Relaxed structures: P63/mmc Hf(10-10) on Pm-3m YZn(110)

8 cells of Hf(10-10) on 7 of YZn(110), with [1-21-1] along [2-21]; the film is strained by −0.1% and −2.1% in the plane and +0.9% along its normal. The learned potential PET-MAD placed the film on the substrate, for up to three pairs of terminations. DFT then relaxed up to 6 Å on each side of the interface, with the rest of the substrate held and the rest of the film rigid, and the same atoms of each slab alone.

The interface (Hf80Y35Zn35), relaxed in r2SCAN+rVV10:
150
Lattice="3.5529 10.0492 0 -10.6588 5.0246 0 0 0 38.4" pbc="T T F"
Zn -1.779 2.506 7.136
Y -7.109 5.019 7.082
Y -3.556 5.019 7.082
Y -0.003 5.019 7.082
Zn -8.885 7.53 7.136
Zn -5.332 7.53 7.136
Zn -1.779 7.53 7.136
Zn 1.774 7.53 7.136
Y -7.109 10.044 7.082
Y -3.556 10.044 7.082
Y -0.003 10.044 7.082
Y 3.55 10.044 7.082
Zn -5.332 12.555 7.136
Zn -1.779 12.555 7.136
Zn -8.879 5.024 9.527
Zn -5.326 5.024 9.527
Zn -1.773 5.024 9.527
Zn -8.879 10.049 9.527
Zn -5.326 10.049 9.527
Zn -1.773 10.049 9.527
Zn 1.78 10.049 9.527
Y -3.549 2.509 9.577
Y 0.003 2.509 9.577
Y -7.102 7.534 9.577
Y -3.549 7.534 9.577
Y 0.003 7.534 9.577
Y -7.102 12.558 9.577
Y -3.549 12.558 9.577
Y 0 0 12.068
Zn -5.329 2.512 12.068
Zn -1.776 2.512 12.068
Y -7.106 5.025 12.068
Y -3.553 5.025 12.068
Y 0 5.025 12.068
Zn -8.882 7.537 12.068
Zn -5.329 7.537 12.068
Zn -1.777 7.537 12.068
Zn 1.776 7.537 12.068
Y -7.106 10.049 12.068
Y -3.553 10.049 12.068
Y 0 10.049 12.068
Zn -5.329 12.562 12.068
Zn -1.731 4.973 14.439
Zn -5.342 5.058 14.439
Zn -1.757 10.031 14.444
Zn -5.372 10.12 14.438
Y -0.001 2.5 14.535
Y -7.104 12.596 14.537
Y -3.62 2.422 14.594
Y -3.55 7.549 14.643
Y -7.032 7.591 14.649
Zn -8.877 10.051 14.567
Y -3.507 12.675 14.613
Y -0.057 7.485 14.657
Zn -8.824 5.079 14.758
Zn 1.715 10.025 14.787
Y -3.497 4.794 16.712
Y -3.605 10.314 16.709
Zn -1.844 2.174 16.924
Zn -5.317 12.889 16.975
Zn -8.813 7.329 17.051
Zn 1.768 7.798 17.058
Y -10.637 5.065 17.228
Y -6.779 5.115 17.155
Y -0.322 9.952 17.166
Y -6.952 10.202 17.24
Y -0.148 4.862 17.273
Zn -2.109 7.508 17.328
Zn -4.982 7.58 17.342
Zn -5.29 2.521 17.68
Hf -4.129 12.299 19.349
Hf -2.875 2.809 19.354
Hf -3.698 9.013 19.443
Hf -3.29 6.056 19.469
Hf 1.626 6.528 19.489
Hf -8.657 8.559 19.498
Hf -8.341 5.309 19.623
Hf 1.305 9.787 19.615
Hf -5.535 4.15 20.224
Hf -6.004 7.215 20.179
Hf -1.011 7.876 20.186
Hf -1.485 10.95 20.232
Hf -0.194 1.702 20.287
Hf -6.832 13.381 20.262
Hf -0.66 4.749 20.439
Hf -6.345 10.338 20.403
Hf -3.507 7.547 22.121
Hf -2.615 1.309 22.163
Hf -3.107 4.402 22.164
Hf -8.386 6.952 22.169
Hf 1.372 8.143 22.167
Hf -8.833 10.061 22.227
Hf -3.911 10.684 22.157
Hf -4.405 13.786 22.155
Hf -10.613 5.034 23.011
Hf -5.288 2.522 23.067
Hf -0.397 3.153 23.119
Hf -5.745 5.666 23.06
Hf -0.864 6.298 23.097
Hf -6.151 8.796 23.092
Hf -1.269 9.428 23.062
Hf -6.615 11.94 23.111
Hf -2.841 2.836 24.921
Hf -8.17 5.348 24.921
Hf -3.285 5.976 24.921
Hf 1.6 6.604 24.921
Hf -8.614 8.488 24.921
Hf -3.729 9.116 24.921
Hf 1.156 9.745 24.921
Hf -4.173 12.257 24.921
Hf -0.178 1.579 25.874
Hf -5.507 4.092 25.874
Hf -0.622 4.72 25.874
Hf -5.951 7.232 25.874
Hf -1.066 7.86 25.874
Hf -6.396 10.373 25.874
Hf -1.51 11.001 25.874
Hf -6.84 13.513 25.874
Hf -2.622 1.268 27.681
Hf -7.952 3.78 27.681
Hf -3.067 4.408 27.681
Hf -8.396 6.921 27.681
Hf -3.511 7.549 27.681
Hf 1.375 8.177 27.681
Hf -8.84 10.061 27.681
Hf -3.955 10.689 27.681
Hf -5.288 2.522 28.67
Hf -0.402 3.15 28.67
Hf -10.617 5.034 28.67
Hf -5.732 5.662 28.67
Hf -0.846 6.29 28.67
Hf -6.176 8.803 28.67
Hf -1.291 9.431 28.67
Hf -6.62 11.943 28.67
Hf -2.84 2.834 30.439
Hf -8.17 5.346 30.439
Hf -3.284 5.974 30.439
Hf 1.601 6.603 30.439
Hf -8.614 8.487 30.439
Hf -3.728 9.115 30.439
Hf 1.157 9.743 30.439
Hf -4.173 12.255 30.439
Hf -0.177 1.579 31.377
Hf -5.507 4.091 31.377
Hf -0.621 4.72 31.377
Hf -5.951 7.232 31.377
Hf -1.065 7.86 31.377
Hf -6.395 10.372 31.377
Hf -1.51 11 31.377
Hf -6.839 13.513 31.377

The strained slab of P63/mmc Hf(10-10) alone (Hf80), relaxed in r2SCAN+rVV10:
80
Lattice="3.5529 10.0492 0 -10.6588 5.0246 0 0 0 25.6" pbc="T T F"
Hf -2.832 2.829 6.852
Hf -8.161 5.342 6.851
Hf -3.282 5.981 6.851
Hf 1.609 6.598 6.851
Hf -8.61 8.493 6.851
Hf -3.72 9.11 6.851
Hf 1.16 9.749 6.851
Hf -4.169 12.262 6.851
Hf -0.168 1.579 7.749
Hf -5.497 4.091 7.75
Hf -0.615 4.72 7.749
Hf -5.944 7.232 7.75
Hf -1.056 7.859 7.75
Hf -6.385 10.372 7.749
Hf -1.503 11.001 7.75
Hf -6.832 13.513 7.749
Hf -2.611 1.263 9.543
Hf -7.941 3.775 9.543
Hf -3.055 4.404 9.543
Hf -8.385 6.916 9.543
Hf -3.499 7.544 9.543
Hf 1.386 8.172 9.543
Hf -8.829 10.056 9.543
Hf -3.944 10.684 9.543
Hf -5.276 2.519 10.506
Hf -0.39 3.147 10.507
Hf -10.605 5.032 10.506
Hf -5.72 5.66 10.506
Hf -0.834 6.288 10.506
Hf -6.164 8.8 10.506
Hf -1.278 9.428 10.506
Hf -6.608 11.94 10.507
Hf -2.832 2.831 12.331
Hf -8.161 5.343 12.331
Hf -3.276 5.972 12.331
Hf 1.609 6.6 12.331
Hf -8.605 8.484 12.331
Hf -3.72 9.112 12.331
Hf 1.165 9.74 12.331
Hf -4.164 12.252 12.331
Hf -0.169 1.575 13.284
Hf -5.498 4.087 13.284
Hf -0.613 4.715 13.284
Hf -5.942 7.228 13.284
Hf -1.057 7.856 13.284
Hf -6.387 10.368 13.284
Hf -1.501 10.996 13.284
Hf -6.831 13.508 13.284
Hf -2.614 1.264 15.091
Hf -7.943 3.776 15.091
Hf -3.058 4.404 15.091
Hf -8.387 6.916 15.091
Hf -3.502 7.544 15.091
Hf 1.383 8.172 15.091
Hf -8.831 10.057 15.091
Hf -3.946 10.685 15.091
Hf -5.279 2.517 16.08
Hf -0.394 3.146 16.08
Hf -10.608 5.03 16.08
Hf -5.723 5.658 16.08
Hf -0.838 6.286 16.08
Hf -6.167 8.798 16.08
Hf -1.282 9.426 16.08
Hf -6.611 11.939 16.08
Hf -2.832 2.83 17.85
Hf -8.161 5.342 17.85
Hf -3.276 5.97 17.85
Hf 1.61 6.598 17.85
Hf -8.605 8.482 17.85
Hf -3.72 9.111 17.85
Hf 1.166 9.739 17.85
Hf -4.164 12.251 17.85
Hf -0.168 1.575 18.787
Hf -5.498 4.087 18.787
Hf -0.613 4.715 18.787
Hf -5.942 7.227 18.787
Hf -1.057 7.855 18.787
Hf -6.386 10.368 18.787
Hf -1.501 10.996 18.787
Hf -6.83 13.508 18.787
